Relaxed crystal structures

Y2IrO6 (P212121), relaxed in r2SCAN:
{"group": "P2_12_12_1", "cell": {"a": 5.251, "b": 8.579, "c": 10.456}, "sites": [["Ir", "4a", 0.0179, 0.0095, 0.1166], ["Y", "4a", -0.0314, 0.3972, 0.0941], ["Y", "4a", 0.497, 0.7146, 0.1527], ["O", "4a", 0.2702, 0.0075, 0.2538], ["O", "4a", 0.2571, 0.875, 0.0196], ["O", "4a", 0.1881, 0.184, 0.0437], ["O", "4a", 0.8065, -0.0274, 0.9687], ["O", "4a", 0.7938, 0.1591, 0.1922], ["O", "4a", 0.8434, 0.8501, 0.2067]]}
